Relaxed structures: Pm-3m Sr3BiN(100) on Fd-3m Si(100)

2 cells of Sr3BiN(100) on 4 of Si(100), with [001] along [001]; the film is strained by +4.3% and +4.3% in the plane and −1.7% along its normal. The learned potential PET-MAD placed the film on the substrate, for up to three pairs of terminations. DFT then relaxed up to 6 Å on each side of the interface, with the rest of the substrate held and the rest of the film rigid, and the same atoms of each slab alone.

The interface (10 Bi, 8 H, 10 N, 68 Si and 30 Sr atoms), relaxed in r2SCAN+rVV10:
126
Lattice="3.8403 3.8403 0 -7.6806 7.6806 0 0 0 64" pbc="T T F"
H -1.918 5.5 7.089
H 1.923 5.5 7.089
H -5.758 9.34 7.089
H -1.918 9.34 7.089
H -1.926 3.691 8.239
H 1.915 3.691 8.239
H -5.766 7.531 8.239
H -1.926 7.531 8.239
Si -1.921 2.223 8.463
Si 1.92 2.223 8.463
Si -5.761 6.063 8.463
Si -1.921 6.063 8.463
Si -0.001 1.896 9.754
Si -3.842 5.736 9.754
Si -0.001 5.736 9.754
Si -3.842 9.576 9.754
Si 0 3.818 11.111
Si -3.84 7.658 11.111
Si 0 7.658 11.111
Si -3.84 11.498 11.111
Si -1.921 3.842 12.467
Si 1.92 3.842 12.467
Si -5.761 7.683 12.467
Si -1.921 7.683 12.467
Si -1.92 1.92 13.821
Si 1.92 1.92 13.821
Si -5.76 5.76 13.821
Si -1.92 5.76 13.821
Si 0 1.92 15.179
Si -3.84 5.76 15.179
Si 0 5.76 15.179
Si -3.84 9.601 15.179
Si 0 0 16.537
Si -3.84 3.84 16.537
Si 0 3.84 16.537
Si -3.84 7.681 16.537
Si -1.92 3.84 17.895
Si 1.92 3.84 17.895
Si -5.76 7.681 17.895
Si -1.92 7.681 17.895
Si -1.92 1.92 19.252
Si 1.92 1.92 19.252
Si -5.76 5.76 19.252
Si -1.92 5.76 19.252
Si 0 1.92 20.61
Si -3.84 5.76 20.61
Si 0 5.76 20.61
Si -3.84 9.601 20.61
Si 0 0 21.968
Si -3.84 3.84 21.968
Si 0 3.84 21.968
Si -3.84 7.681 21.968
Si -1.92 3.84 23.326
Si 1.92 3.84 23.326
Si -5.76 7.681 23.326
Si -1.92 7.681 23.326
Si -1.92 1.92 24.683
Si 1.92 1.92 24.683
Si -5.76 5.76 24.683
Si -1.92 5.76 24.683
Si 0.004 1.904 25.994
Si -3.849 5.784 25.992
Si -0.004 5.767 26.078
Si -3.842 9.599 26.109
Si 0.03 0.067 27.436
Si 0.013 3.771 27.372
Si -3.913 3.922 27.369
Si -3.882 7.616 27.44
Si -1.959 3.847 28.647
Si 1.927 3.865 28.777
Si -1.968 7.699 28.799
Si -5.781 7.617 28.879
Si -1.317 5.735 29.926
Si -4.91 9.587 29.855
Si 1.239 5.815 30.029
Si -2.548 9.582 30.258
Sr 0.039 3.306 31.463
Sr -3.823 4.233 31.688
N 1.622 6.04 31.66
Sr -2.698 9.943 33.922
Sr 1.588 5.662 34.084
Bi -2.268 6.037 34.112
Bi 1.416 2.073 34.293
Sr -0.483 7.89 36.435
Sr -4.326 7.829 36.492
N -2.445 9.81 36.466
Sr -0.545 4.039 36.578
N 1.445 5.96 36.604
Sr 3.352 4.007 36.682
Bi 1.412 2.1 39.117
Bi -2.428 5.941 39.117
Sr 1.412 5.941 39.117
Sr -2.428 9.781 39.117
Sr -0.508 4.021 41.678
Sr 3.332 4.021 41.678
N 1.412 5.941 41.678
Sr -4.348 7.861 41.678
Sr -0.508 7.861 41.678
N -2.428 9.781 41.678
Bi 1.412 2.1 44.239
Bi -2.428 5.941 44.239
Sr 1.412 5.941 44.239
Sr -2.428 9.781 44.239
Sr -0.508 4.021 46.8
Sr 3.332 4.021 46.8
N 1.412 5.941 46.8
Sr -4.348 7.861 46.8
Sr -0.508 7.861 46.8
N -2.428 9.781 46.8
Bi 1.412 2.1 49.361
Bi -2.428 5.941 49.361
Sr 1.412 5.941 49.361
Sr -2.428 9.781 49.361
Sr -0.516 7.869 51.764
Sr -0.481 3.998 51.928
Sr -4.37 7.886 51.943
N -2.437 9.79 51.892
N 1.388 5.969 51.986
Sr 3.382 3.974 52.053
Bi -2.411 5.924 54.251
Sr 1.227 6.127 54.387
Bi 1.358 2.163 54.533
Sr -2.037 9.389 54.469
Sr 3.543 3.817 56.703
N -2.55 9.947 56.78
Sr -4.126 7.62 56.862

The strained slab of Pm-3m Sr3BiN(100) alone (10 Bi, 10 N and 30 Sr atoms), relaxed in r2SCAN+rVV10:
50
Lattice="3.8403 3.8403 0 -7.6806 7.6806 0 0 0 38.4" pbc="T T F"
Sr -0.283 3.879 6.59
N 1.028 6.001 6.684
Sr -0.449 7.677 6.812
Bi -2.612 6.007 8.927
Sr 1.73 5.643 8.989
Sr -2.7 10.026 9.074
Bi 1.363 2.131 9.2
Sr -0.548 7.85 11.392
Sr -0.599 4.089 11.51
N 1.305 5.985 11.543
Sr -4.423 7.894 11.528
N -2.555 9.859 11.471
Sr 3.239 4.068 11.69
Bi 1.323 2.147 14.095
Bi -2.517 5.987 14.095
Sr 1.323 5.987 14.095
Sr -2.517 9.828 14.095
Sr -0.597 4.067 16.656
Sr 3.244 4.067 16.656
N 1.323 5.987 16.656
Sr -4.437 7.907 16.656
Sr -0.597 7.907 16.656
N -2.517 9.828 16.656
Bi 1.323 2.147 19.217
Bi -2.517 5.987 19.217
Sr 1.323 5.987 19.217
Sr -2.517 9.828 19.217
Sr -0.597 4.067 21.778
Sr 3.244 4.067 21.778
N 1.323 5.987 21.778
Sr -4.437 7.907 21.778
Sr -0.597 7.907 21.778
N -2.517 9.828 21.778
Bi 1.323 2.147 24.339
Bi -2.517 5.987 24.339
Sr 1.323 5.987 24.339
Sr -2.517 9.828 24.339
Sr -0.605 7.916 26.742
Sr -0.57 4.045 26.905
Sr -4.458 7.933 26.921
N -2.526 9.836 26.87
Sr 3.293 4.02 27.03
N 1.299 6.016 26.963
Bi -2.499 5.971 29.229
Sr 1.138 6.174 29.365
Sr -2.126 9.436 29.446
Bi 1.269 2.209 29.511
Sr 3.454 3.863 31.68
Sr -4.215 7.667 31.84
N -2.639 9.993 31.758
